Relaxed structures from a DFT study of these cases:
- a single Al adatom on bare TiN(100)
- a 2-atom Al cluster on bare TiN(100)
- a 3-atom Al cluster on bare TiN(100)
- a 4-atom Al cluster on bare TiN(100)
- a 5-atom Al cluster on bare TiN(100)
- a 6-atom Al cluster on bare TiN(100)

They can include metastable forms and reference structures, such as a clean host or a free molecule. Learned potentials proposed many of the starting structures, and made any amorphous part.

A slab (Al4N52Ti52), relaxed in RPBE with the first 52 atoms held:
108
Lattice="10.77 0 0 0 10.77 0 0 0 24.9" pbc="T T F"
N 0 0 2
Ti 2.071 0.414 2
N 4.142 0.828 2
Ti 6.214 1.243 2
N 8.285 1.657 2
Ti 10.356 2.071 2
N 1.657 2.485 2
Ti 3.728 2.9 2
N 5.799 3.314 2
Ti 7.87 3.728 2
N 9.942 4.142 2
Ti 1.243 4.556 2
N 3.314 4.971 2
Ti 5.385 5.385 2
N 7.456 5.799 2
Ti 9.527 6.214 2
N 0.828 6.628 2
Ti 2.9 7.042 2
N 4.971 7.456 2
Ti 7.042 7.87 2
N 9.113 8.285 2
Ti 0.414 8.699 2
N 2.485 9.113 2
Ti 4.556 9.527 2
N 6.628 9.942 2
Ti 8.699 10.356 2
Ti 0 0 4.112
N 2.071 0.414 4.112
Ti 4.142 0.828 4.112
N 6.214 1.243 4.112
Ti 8.285 1.657 4.112
N 10.356 2.071 4.112
Ti 1.657 2.485 4.112
N 3.728 2.9 4.112
Ti 5.799 3.314 4.112
N 7.87 3.728 4.112
Ti 9.942 4.142 4.112
N 1.243 4.556 4.112
Ti 3.314 4.971 4.112
N 5.385 5.385 4.112
Ti 7.456 5.799 4.112
N 9.527 6.214 4.112
Ti 0.828 6.628 4.112
N 2.9 7.042 4.112
Ti 4.971 7.456 4.112
N 7.042 7.87 4.112
Ti 9.113 8.285 4.112
N 0.414 8.699 4.112
Ti 2.485 9.113 4.112
N 4.556 9.527 4.112
Ti 6.628 9.942 4.112
N 8.699 10.356 4.112
Ti 6.202 1.248 6.25
N 0 0.001 6.295
Ti 2.065 0.403 6.347
N 4.137 0.824 6.303
N 8.28 1.663 6.268
Ti 10.361 2.074 6.264
N 1.656 2.482 6.305
Ti 3.722 2.884 6.264
N 5.799 3.314 6.273
Ti 7.874 3.744 6.268
N 9.943 4.148 6.303
Ti 1.239 4.559 6.266
N 3.318 4.964 6.27
Ti 5.394 5.379 6.252
N 7.461 5.804 6.302
N 0.827 6.627 6.302
Ti 2.893 7.04 6.262
N 4.975 7.454 6.27
Ti 7.055 7.866 6.263
N 9.115 8.286 6.3
Ti 0.412 8.697 6.344
N 2.484 9.11 6.295
Ti 4.548 9.534 6.26
N 6.624 9.944 6.27
Ti 8.7 10.351 6.261
Ti 9.536 6.227 6.362
Ti 8.252 1.665 8.293
Ti 5.801 3.311 8.299
Ti 3.343 4.963 8.295
Ti 4.987 7.449 8.292
Ti 6.608 9.949 8.294
Ti 10.689 0.071 8.364
N 2.057 0.39 8.41
Ti 4.182 0.84 8.372
Ti 1.669 2.532 8.371
N 3.739 2.905 8.441
Ti 9.937 4.081 8.352
Ti 7.399 5.786 8.355
N 9.541 6.236 8.446
Ti 0.913 6.574 8.391
Ti 9.04 8.352 8.386
N 0.413 8.696 8.434
Ti 2.572 9.056 8.364
N 6.202 1.251 8.48
N 10.326 2.084 8.47
N 7.859 3.724 8.458
N 1.268 4.541 8.477
N 5.392 5.376 8.48
N 2.939 7.021 8.464
N 7.023 7.883 8.459
N 4.577 9.513 8.454
N 8.663 10.382 8.465
Al 2.042 0.36 10.391
Al 9.559 6.289 10.393
Al 0.479 8.795 10.407
Al 10.517 7.387 12.556

A slab (Al4N52Ti52), relaxed in PBEsol with the first 52 atoms held:
108
Lattice="10.77 0 0 0 10.77 0 0 0 24.9" pbc="T T F"
N 0 0 2
Ti 2.071 0.414 2
N 4.142 0.828 2
Ti 6.214 1.243 2
N 8.285 1.657 2
Ti 10.356 2.071 2
N 1.657 2.485 2
Ti 3.728 2.9 2
N 5.799 3.314 2
Ti 7.87 3.728 2
N 9.942 4.142 2
Ti 1.243 4.556 2
N 3.314 4.971 2
Ti 5.385 5.385 2
N 7.456 5.799 2
Ti 9.527 6.214 2
N 0.828 6.628 2
Ti 2.9 7.042 2
N 4.971 7.456 2
Ti 7.042 7.87 2
N 9.113 8.285 2
Ti 0.414 8.699 2
N 2.485 9.113 2
Ti 4.556 9.527 2
N 6.628 9.942 2
Ti 8.699 10.356 2
Ti 0 0 4.112
N 2.071 0.414 4.112
Ti 4.142 0.828 4.112
N 6.214 1.243 4.112
Ti 8.285 1.657 4.112
N 10.356 2.071 4.112
Ti 1.657 2.485 4.112
N 3.728 2.9 4.112
Ti 5.799 3.314 4.112
N 7.87 3.728 4.112
Ti 9.942 4.142 4.112
N 1.243 4.556 4.112
Ti 3.314 4.971 4.112
N 5.385 5.385 4.112
Ti 7.456 5.799 4.112
N 9.527 6.214 4.112
Ti 0.828 6.628 4.112
N 2.9 7.042 4.112
Ti 4.971 7.456 4.112
N 7.042 7.87 4.112
Ti 9.113 8.285 4.112
N 0.414 8.699 4.112
Ti 2.485 9.113 4.112
N 4.556 9.527 4.112
Ti 6.628 9.942 4.112
N 8.699 10.356 4.112
N 10.768 0.002 6.23
N 4.138 0.824 6.24
Ti 6.202 1.248 6.188
N 8.28 1.664 6.212
Ti 10.363 2.075 6.199
N 1.657 2.483 6.242
Ti 3.721 2.882 6.2
N 5.799 3.314 6.216
Ti 7.875 3.745 6.203
N 9.943 4.146 6.24
Ti 1.238 4.558 6.201
N 3.317 4.963 6.215
Ti 5.394 5.379 6.19
N 7.459 5.804 6.238
N 0.829 6.626 6.238
Ti 2.892 7.04 6.196
N 4.975 7.454 6.213
Ti 7.056 7.866 6.199
N 9.114 8.288 6.237
N 2.486 9.109 6.23
Ti 4.549 9.535 6.196
N 6.624 9.944 6.215
Ti 8.7 10.351 6.196
Ti 2.065 0.402 6.271
Ti 9.536 6.228 6.281
Ti 0.413 8.697 6.265
Ti 10.686 0.074 8.246
Ti 8.253 1.664 8.192
Ti 5.8 3.311 8.197
Ti 9.938 4.079 8.241
Ti 3.342 4.964 8.194
Ti 7.397 5.785 8.241
Ti 4.987 7.45 8.191
Ti 2.576 9.055 8.246
Ti 6.609 9.948 8.194
N 2.055 0.387 8.293
Ti 4.182 0.84 8.257
Ti 1.668 2.533 8.257
N 3.739 2.905 8.329
N 7.858 3.724 8.342
N 9.541 6.237 8.32
Ti 0.915 6.574 8.273
N 2.939 7.021 8.348
N 7.024 7.883 8.343
Ti 9.039 8.354 8.272
N 0.414 8.697 8.308
N 4.577 9.512 8.34
N 8.663 10.382 8.348
N 6.201 1.251 8.358
N 10.325 2.084 8.354
N 1.269 4.541 8.359
N 5.393 5.376 8.357
Al 2.032 0.346 10.225
Al 9.567 6.294 10.226
Al 0.48 8.796 10.234
Al 10.442 7.462 12.35

A slab (Al5N52Ti52), relaxed in r2SCAN+rVV10 with the first 52 atoms held:
109
Lattice="10.77 0 0 0 10.77 0 0 0 24.9" pbc="T T F"
N 0 0 2
Ti 2.071 0.414 2
N 4.142 0.828 2
Ti 6.214 1.243 2
N 8.285 1.657 2
Ti 10.356 2.071 2
N 1.657 2.485 2
Ti 3.728 2.9 2
N 5.799 3.314 2
Ti 7.87 3.728 2
N 9.942 4.142 2
Ti 1.243 4.556 2
N 3.314 4.971 2
Ti 5.385 5.385 2
N 7.456 5.799 2
Ti 9.527 6.214 2
N 0.828 6.628 2
Ti 2.9 7.042 2
N 4.971 7.456 2
Ti 7.042 7.87 2
N 9.113 8.285 2
Ti 0.414 8.699 2
N 2.485 9.113 2
Ti 4.556 9.527 2
N 6.628 9.942 2
Ti 8.699 10.356 2
Ti 0 0 4.112
N 2.071 0.414 4.112
Ti 4.142 0.828 4.112
N 6.214 1.243 4.112
Ti 8.285 1.657 4.112
N 10.356 2.071 4.112
Ti 1.657 2.485 4.112
N 3.728 2.9 4.112
Ti 5.799 3.314 4.112
N 7.87 3.728 4.112
Ti 9.942 4.142 4.112
N 1.243 4.556 4.112
Ti 3.314 4.971 4.112
N 5.385 5.385 4.112
Ti 7.456 5.799 4.112
N 9.527 6.214 4.112
Ti 0.828 6.628 4.112
N 2.9 7.042 4.112
Ti 4.971 7.456 4.112
N 7.042 7.87 4.112
Ti 9.113 8.285 4.112
N 0.414 8.699 4.112
Ti 2.485 9.113 4.112
N 4.556 9.527 4.112
Ti 6.628 9.942 4.112
N 8.699 10.356 4.112
Ti 2.065 0.402 6.215
N 4.141 0.83 6.237
Ti 6.227 1.247 6.222
Ti 10.346 2.068 6.224
N 1.663 2.485 6.233
Ti 3.742 2.898 6.204
Ti 1.241 4.566 6.215
N 3.317 4.971 6.235
Ti 5.389 5.386 6.212
N 7.453 5.795 6.248
Ti 2.896 7.05 6.222
N 9.11 8.286 6.216
Ti 4.552 9.528 6.219
N 8.289 1.658 6.269
N 5.805 3.314 6.264
Ti 7.872 3.727 6.306
N 9.941 4.138 6.254
Ti 9.526 6.2 6.255
N 0.828 6.624 6.253
N 4.968 7.46 6.262
Ti 7.036 7.874 6.263
Ti 0.411 8.687 6.276
N 2.48 9.11 6.264
N 6.626 9.946 6.253
Ti 8.699 10.368 6.275
N 0.001 10.768 6.255
Ti 4.122 0.836 8.234
Ti 1.689 2.495 8.226
Ti 3.328 4.965 8.232
Ti 9.105 8.282 8.25
Ti 0.062 0.076 8.295
Ti 5.755 3.293 8.309
Ti 10.022 4.091 8.302
N 5.353 5.381 8.341
Ti 7.35 5.785 8.306
N 9.523 6.203 8.313
Ti 0.909 6.574 8.3
Ti 4.919 7.456 8.3
N 7.034 7.882 8.325
N 0.401 8.684 8.346
Ti 2.517 9.121 8.305
Ti 6.543 9.988 8.298
N 8.701 10.341 8.331
N 2.083 0.432 8.368
N 6.187 1.244 8.354
Ti 8.284 1.652 8.364
N 10.399 2.075 8.362
N 3.733 2.898 8.389
N 7.889 3.74 8.354
N 1.275 4.539 8.378
N 2.912 7.028 8.387
N 4.528 9.547 8.382
Al 7.909 3.768 10.309
Al 9.419 6.219 10.252
Al 7.109 7.916 10.293
Al 0.283 8.651 10.306
Al 8.711 10.251 10.281

A slab (Al5N52Ti52), relaxed in r2SCAN+rVV10 with the first 52 atoms held:
109
Lattice="10.77 0 0 0 10.77 0 0 0 24.9" pbc="T T F"
N 0 0 2
Ti 2.071 0.414 2
N 4.142 0.828 2
Ti 6.214 1.243 2
N 8.285 1.657 2
Ti 10.356 2.071 2
N 1.657 2.485 2
Ti 3.728 2.9 2
N 5.799 3.314 2
Ti 7.87 3.728 2
N 9.942 4.142 2
Ti 1.243 4.556 2
N 3.314 4.971 2
Ti 5.385 5.385 2
N 7.456 5.799 2
Ti 9.527 6.214 2
N 0.828 6.628 2
Ti 2.9 7.042 2
N 4.971 7.456 2
Ti 7.042 7.87 2
N 9.113 8.285 2
Ti 0.414 8.699 2
N 2.485 9.113 2
Ti 4.556 9.527 2
N 6.628 9.942 2
Ti 8.699 10.356 2
Ti 0 0 4.112
N 2.071 0.414 4.112
Ti 4.142 0.828 4.112
N 6.214 1.243 4.112
Ti 8.285 1.657 4.112
N 10.356 2.071 4.112
Ti 1.657 2.485 4.112
N 3.728 2.9 4.112
Ti 5.799 3.314 4.112
N 7.87 3.728 4.112
Ti 9.942 4.142 4.112
N 1.243 4.556 4.112
Ti 3.314 4.971 4.112
N 5.385 5.385 4.112
Ti 7.456 5.799 4.112
N 9.527 6.214 4.112
Ti 0.828 6.628 4.112
N 2.9 7.042 4.112
Ti 4.971 7.456 4.112
N 7.042 7.87 4.112
Ti 9.113 8.285 4.112
N 0.414 8.699 4.112
Ti 2.485 9.113 4.112
N 4.556 9.527 4.112
Ti 6.628 9.942 4.112
N 8.699 10.356 4.112
N 0 0 6.233
Ti 6.214 1.233 6.224
Ti 3.72 2.888 6.215
N 5.797 3.313 6.233
Ti 7.882 3.72 6.215
Ti 1.233 4.556 6.224
N 3.313 4.973 6.233
Ti 5.385 5.385 6.201
N 7.457 5.797 6.233
Ti 9.537 6.214 6.224
Ti 2.888 7.05 6.215
N 4.973 7.457 6.233
Ti 7.051 7.882 6.215
Ti 4.556 9.537 6.224
Ti 2.067 0.411 6.281
N 4.138 0.827 6.268
N 8.284 1.657 6.253
Ti 10.359 2.067 6.281
N 1.657 2.486 6.253
N 9.943 4.138 6.268
N 0.827 6.632 6.268
N 9.114 8.284 6.253
Ti 0.411 8.703 6.281
N 2.486 9.114 6.253
N 6.632 9.943 6.268
Ti 8.703 10.359 6.281
Ti 5.772 3.329 8.227
Ti 3.329 4.998 8.227
Ti 7.441 5.772 8.227
Ti 4.998 7.441 8.227
Ti 0 0 8.324
N 2.058 0.414 8.335
Ti 4.186 0.842 8.319
Ti 8.187 1.719 8.293
N 10.356 2.058 8.334
Ti 1.719 2.584 8.293
Ti 9.928 4.186 8.319
Ti 0.842 6.584 8.319
Ti 9.051 8.187 8.293
N 0.414 8.712 8.334
Ti 2.584 9.051 8.293
Ti 6.585 9.928 8.319
N 8.712 10.356 8.334
N 6.191 1.261 8.386
N 3.738 2.928 8.362
N 7.842 3.738 8.362
N 1.261 4.579 8.386
N 5.385 5.385 8.374
N 9.509 6.191 8.386
N 2.928 7.032 8.362
N 7.032 7.841 8.362
N 4.579 9.509 8.386
Al 2.081 0.419 10.288
Al 10.351 2.081 10.288
Al 0.419 8.688 10.288
Al 8.688 10.351 10.288
Al 0 0 11.879

A slab (Al5N52Ti52), relaxed in RPBE with the first 52 atoms held:
109
Lattice="10.77 0 0 0 10.77 0 0 0 24.9" pbc="T T F"
N 0 0 2
Ti 2.071 0.414 2
N 4.142 0.828 2
Ti 6.214 1.243 2
N 8.285 1.657 2
Ti 10.356 2.071 2
N 1.657 2.485 2
Ti 3.728 2.9 2
N 5.799 3.314 2
Ti 7.87 3.728 2
N 9.942 4.142 2
Ti 1.243 4.556 2
N 3.314 4.971 2
Ti 5.385 5.385 2
N 7.456 5.799 2
Ti 9.527 6.214 2
N 0.828 6.628 2
Ti 2.9 7.042 2
N 4.971 7.456 2
Ti 7.042 7.87 2
N 9.113 8.285 2
Ti 0.414 8.699 2
N 2.485 9.113 2
Ti 4.556 9.527 2
N 6.628 9.942 2
Ti 8.699 10.356 2
Ti 0 0 4.112
N 2.071 0.414 4.112
Ti 4.142 0.828 4.112
N 6.214 1.243 4.112
Ti 8.285 1.657 4.112
N 10.356 2.071 4.112
Ti 1.657 2.485 4.112
N 3.728 2.9 4.112
Ti 5.799 3.314 4.112
N 7.87 3.728 4.112
Ti 9.942 4.142 4.112
N 1.243 4.556 4.112
Ti 3.314 4.971 4.112
N 5.385 5.385 4.112
Ti 7.456 5.799 4.112
N 9.527 6.214 4.112
Ti 0.828 6.628 4.112
N 2.9 7.042 4.112
Ti 4.971 7.456 4.112
N 7.042 7.87 4.112
Ti 9.113 8.285 4.112
N 0.414 8.699 4.112
Ti 2.485 9.113 4.112
N 4.556 9.527 4.112
Ti 6.628 9.942 4.112
N 8.699 10.356 4.112
Ti 3.741 2.898 6.247
Ti 2.067 0.404 6.259
N 4.141 0.83 6.273
Ti 6.224 1.247 6.267
N 8.288 1.658 6.309
Ti 10.348 2.069 6.27
N 1.663 2.485 6.268
N 5.804 3.314 6.301
N 9.94 4.138 6.296
Ti 1.243 4.564 6.259
N 3.317 4.971 6.271
Ti 5.388 5.385 6.257
N 7.453 5.795 6.289
Ti 9.527 6.202 6.308
N 0.827 6.625 6.293
Ti 2.897 7.049 6.268
N 4.968 7.46 6.299
Ti 7.037 7.873 6.315
N 9.11 8.287 6.261
Ti 0.413 8.689 6.327
N 2.48 9.11 6.302
Ti 4.551 9.529 6.264
N 6.626 9.945 6.294
Ti 8.699 10.367 6.326
N 0.001 10.768 6.294
Ti 7.871 3.726 6.359
Ti 4.123 0.835 8.298
Ti 1.689 2.494 8.29
Ti 3.326 4.964 8.296
Ti 9.107 8.282 8.318
Ti 0.06 0.074 8.36
N 6.188 1.245 8.443
Ti 8.284 1.654 8.424
Ti 5.753 3.293 8.37
Ti 10.019 4.094 8.368
N 5.353 5.382 8.431
Ti 7.357 5.786 8.37
N 9.523 6.203 8.403
Ti 0.908 6.576 8.364
Ti 4.919 7.456 8.362
N 7.034 7.881 8.422
N 0.403 8.686 8.443
Ti 2.517 9.121 8.368
Ti 6.545 9.986 8.364
N 8.7 10.344 8.423
N 2.083 0.431 8.457
N 10.396 2.074 8.453
N 3.731 2.897 8.477
N 7.886 3.739 8.455
N 1.274 4.54 8.464
N 2.91 7.029 8.479
N 4.53 9.545 8.473
Al 9.433 6.215 10.389
Al 7.105 7.912 10.44
Al 8.708 10.268 10.42
Al 7.899 3.758 10.459
Al 0.288 8.651 10.454

A slab (Al5N52Ti52), relaxed in PBEsol with the first 52 atoms held:
109
Lattice="10.77 0 0 0 10.77 0 0 0 24.9" pbc="T T F"
N 0 0 2
Ti 2.071 0.414 2
N 4.142 0.828 2
Ti 6.214 1.243 2
N 8.285 1.657 2
Ti 10.356 2.071 2
N 1.657 2.485 2
Ti 3.728 2.9 2
N 5.799 3.314 2
Ti 7.87 3.728 2
N 9.942 4.142 2
Ti 1.243 4.556 2
N 3.314 4.971 2
Ti 5.385 5.385 2
N 7.456 5.799 2
Ti 9.527 6.214 2
N 0.828 6.628 2
Ti 2.9 7.042 2
N 4.971 7.456 2
Ti 7.042 7.87 2
N 9.113 8.285 2
Ti 0.414 8.699 2
N 2.485 9.113 2
Ti 4.556 9.527 2
N 6.628 9.942 2
Ti 8.699 10.356 2
Ti 0 0 4.112
N 2.071 0.414 4.112
Ti 4.142 0.828 4.112
N 6.214 1.243 4.112
Ti 8.285 1.657 4.112
N 10.356 2.071 4.112
Ti 1.657 2.485 4.112
N 3.728 2.9 4.112
Ti 5.799 3.314 4.112
N 7.87 3.728 4.112
Ti 9.942 4.142 4.112
N 1.243 4.556 4.112
Ti 3.314 4.971 4.112
N 5.385 5.385 4.112
Ti 7.456 5.799 4.112
N 9.527 6.214 4.112
Ti 0.828 6.628 4.112
N 2.9 7.042 4.112
Ti 4.971 7.456 4.112
N 7.042 7.87 4.112
Ti 9.113 8.285 4.112
N 0.414 8.699 4.112
Ti 2.485 9.113 4.112
N 4.556 9.527 4.112
Ti 6.628 9.942 4.112
N 8.699 10.356 4.112
N 0.002 -0.001 6.233
Ti 2.066 0.402 6.196
N 4.142 0.829 6.217
Ti 6.226 1.248 6.204
N 8.288 1.658 6.246
Ti 10.346 2.068 6.206
N 1.662 2.484 6.212
Ti 3.742 2.898 6.185
N 5.803 3.314 6.239
N 9.942 4.138 6.231
Ti 1.242 4.565 6.195
N 3.318 4.971 6.216
Ti 5.388 5.387 6.195
N 7.451 5.795 6.225
Ti 9.525 6.202 6.238
N 0.829 6.623 6.232
Ti 2.897 7.049 6.203
N 4.967 7.459 6.239
Ti 7.037 7.874 6.244
N 9.11 8.287 6.194
N 2.482 9.11 6.242
Ti 4.551 9.527 6.2
N 6.625 9.947 6.231
Ti 7.872 3.727 6.28
Ti 0.412 8.688 6.254
Ti 8.699 10.367 6.254
Ti 4.124 0.835 8.198
Ti 1.688 2.494 8.19
Ti 3.328 4.965 8.196
Ti 9.106 8.283 8.203
Ti 0.061 0.077 8.251
N 2.083 0.431 8.342
N 6.187 1.245 8.334
Ti 8.283 1.653 8.305
N 10.398 2.075 8.343
Ti 5.754 3.293 8.257
N 7.89 3.741 8.329
Ti 10.023 4.092 8.252
N 1.275 4.54 8.349
N 5.353 5.381 8.324
Ti 7.352 5.785 8.256
N 9.523 6.204 8.287
Ti 0.91 6.574 8.254
Ti 4.919 7.455 8.254
N 7.035 7.882 8.301
N 0.4 8.685 8.318
Ti 2.518 9.121 8.258
Ti 6.543 9.988 8.252
N 8.7 10.342 8.305
N 3.732 2.897 8.355
N 2.911 7.029 8.361
N 4.529 9.545 8.357
Al 9.424 6.219 10.224
Al 7.915 3.763 10.281
Al 7.115 7.913 10.264
Al 0.281 8.65 10.276
Al 8.711 10.253 10.253

A slab (Al5N52Ti52), relaxed in RPBE with the first 52 atoms held:
109
Lattice="10.77 0 0 0 10.77 0 0 0 24.9" pbc="T T F"
N 0 0 2
Ti 2.071 0.414 2
N 4.142 0.828 2
Ti 6.214 1.243 2
N 8.285 1.657 2
Ti 10.356 2.071 2
N 1.657 2.485 2
Ti 3.728 2.9 2
N 5.799 3.314 2
Ti 7.87 3.728 2
N 9.942 4.142 2
Ti 1.243 4.556 2
N 3.314 4.971 2
Ti 5.385 5.385 2
N 7.456 5.799 2
Ti 9.527 6.214 2
N 0.828 6.628 2
Ti 2.9 7.042 2
N 4.971 7.456 2
Ti 7.042 7.87 2
N 9.113 8.285 2
Ti 0.414 8.699 2
N 2.485 9.113 2
Ti 4.556 9.527 2
N 6.628 9.942 2
Ti 8.699 10.356 2
Ti 0 0 4.112
N 2.071 0.414 4.112
Ti 4.142 0.828 4.112
N 6.214 1.243 4.112
Ti 8.285 1.657 4.112
N 10.356 2.071 4.112
Ti 1.657 2.485 4.112
N 3.728 2.9 4.112
Ti 5.799 3.314 4.112
N 7.87 3.728 4.112
Ti 9.942 4.142 4.112
N 1.243 4.556 4.112
Ti 3.314 4.971 4.112
N 5.385 5.385 4.112
Ti 7.456 5.799 4.112
N 9.527 6.214 4.112
Ti 0.828 6.628 4.112
N 2.9 7.042 4.112
Ti 4.971 7.456 4.112
N 7.042 7.87 4.112
Ti 9.113 8.285 4.112
N 0.414 8.699 4.112
Ti 2.485 9.113 4.112
N 4.556 9.527 4.112
Ti 6.628 9.942 4.112
N 8.699 10.356 4.112
Ti 5.385 5.385 6.244
N 0 0 6.274
Ti 2.068 0.412 6.332
N 4.138 0.827 6.306
Ti 6.213 1.236 6.269
N 8.284 1.656 6.294
Ti 10.358 2.068 6.332
N 1.656 2.486 6.294
Ti 3.721 2.892 6.26
N 5.797 3.313 6.27
Ti 7.878 3.721 6.26
N 9.943 4.138 6.306
Ti 1.236 4.556 6.269
N 3.313 4.973 6.27
N 7.457 5.797 6.27
Ti 9.534 6.213 6.269
N 0.827 6.632 6.306
Ti 2.892 7.049 6.26
N 4.973 7.457 6.27
Ti 7.049 7.878 6.26
N 9.114 8.284 6.294
Ti 0.412 8.702 6.332
N 2.486 9.114 6.294
Ti 4.556 9.534 6.269
N 6.632 9.943 6.306
Ti 8.702 10.358 6.332
Ti 5.775 3.328 8.293
Ti 3.328 4.995 8.293
Ti 7.442 5.775 8.293
Ti 4.995 7.442 8.293
Ti 0 0 8.384
N 2.061 0.414 8.426
Ti 4.185 0.841 8.381
Ti 8.191 1.718 8.36
N 10.356 2.061 8.426
Ti 1.718 2.579 8.36
Ti 9.929 4.185 8.381
Ti 0.841 6.585 8.381
Ti 9.053 8.191 8.36
N 0.414 8.709 8.426
Ti 2.579 9.053 8.36
Ti 6.585 9.929 8.381
N 8.709 10.356 8.426
N 6.193 1.26 8.478
N 3.739 2.926 8.452
N 7.844 3.739 8.452
N 1.26 4.577 8.478
N 5.385 5.385 8.46
N 9.51 6.193 8.478
N 2.926 7.031 8.452
N 7.031 7.844 8.452
N 4.577 9.51 8.478
Al 2.086 0.421 10.423
Al 10.349 2.086 10.423
Al 0.421 8.684 10.423
Al 8.684 10.349 10.423
Al 0 0 12.089

A slab (Al5N52Ti52), relaxed in PBEsol with the first 52 atoms held:
109
Lattice="10.77 0 0 0 10.77 0 0 0 24.9" pbc="T T F"
N 0 0 2
Ti 2.071 0.414 2
N 4.142 0.828 2
Ti 6.214 1.243 2
N 8.285 1.657 2
Ti 10.356 2.071 2
N 1.657 2.485 2
Ti 3.728 2.9 2
N 5.799 3.314 2
Ti 7.87 3.728 2
N 9.942 4.142 2
Ti 1.243 4.556 2
N 3.314 4.971 2
Ti 5.385 5.385 2
N 7.456 5.799 2
Ti 9.527 6.214 2
N 0.828 6.628 2
Ti 2.9 7.042 2
N 4.971 7.456 2
Ti 7.042 7.87 2
N 9.113 8.285 2
Ti 0.414 8.699 2
N 2.485 9.113 2
Ti 4.556 9.527 2
N 6.628 9.942 2
Ti 8.699 10.356 2
Ti 0 0 4.112
N 2.071 0.414 4.112
Ti 4.142 0.828 4.112
N 6.214 1.243 4.112
Ti 8.285 1.657 4.112
N 10.356 2.071 4.112
Ti 1.657 2.485 4.112
N 3.728 2.9 4.112
Ti 5.799 3.314 4.112
N 7.87 3.728 4.112
Ti 9.942 4.142 4.112
N 1.243 4.556 4.112
Ti 3.314 4.971 4.112
N 5.385 5.385 4.112
Ti 7.456 5.799 4.112
N 9.527 6.214 4.112
Ti 0.828 6.628 4.112
N 2.9 7.042 4.112
Ti 4.971 7.456 4.112
N 7.042 7.87 4.112
Ti 9.113 8.285 4.112
N 0.414 8.699 4.112
Ti 2.485 9.113 4.112
N 4.556 9.527 4.112
Ti 6.628 9.942 4.112
N 8.699 10.356 4.112
N 0 0 6.207
N 4.14 0.828 6.241
Ti 6.214 1.235 6.203
N 8.283 1.658 6.23
N 1.658 2.487 6.23
Ti 3.722 2.89 6.196
N 5.797 3.314 6.214
Ti 7.88 3.722 6.196
N 9.942 4.14 6.241
Ti 1.235 4.556 6.203
N 3.314 4.973 6.214
Ti 5.385 5.385 6.184
N 7.456 5.797 6.214
Ti 9.535 6.214 6.203
N 0.828 6.63 6.241
Ti 2.89 7.048 6.196
N 4.973 7.457 6.214
Ti 7.048 7.88 6.196
N 9.112 8.283 6.23
N 2.487 9.112 6.23
Ti 4.556 9.535 6.203
N 6.63 9.942 6.241
Ti 2.067 0.411 6.258
Ti 10.359 2.067 6.258
Ti 0.411 8.703 6.258
Ti 8.703 10.359 6.258
Ti 8.188 1.719 8.245
Ti 1.718 2.582 8.245
Ti 5.774 3.328 8.193
Ti 3.328 4.996 8.193
Ti 7.442 5.774 8.193
Ti 4.996 7.442 8.193
Ti 9.051 8.188 8.245
Ti 2.582 9.052 8.245
Ti 0 0 8.261
N 2.061 0.415 8.311
Ti 4.187 0.841 8.262
N 10.355 2.061 8.311
N 3.738 2.926 8.339
N 7.844 3.739 8.339
Ti 9.929 4.188 8.262
N 5.385 5.385 8.343
Ti 0.841 6.583 8.262
N 2.926 7.032 8.339
N 7.032 7.844 8.339
N 0.414 8.709 8.311
Ti 6.582 9.929 8.262
N 8.709 10.355 8.311
N 6.193 1.26 8.359
N 1.26 4.577 8.359
N 9.51 6.193 8.359
N 4.577 9.51 8.359
Al 2.072 0.417 10.259
Al 10.353 2.071 10.259
Al 0.416 8.699 10.26
Al 8.699 10.354 10.259
Al 0 0 11.9
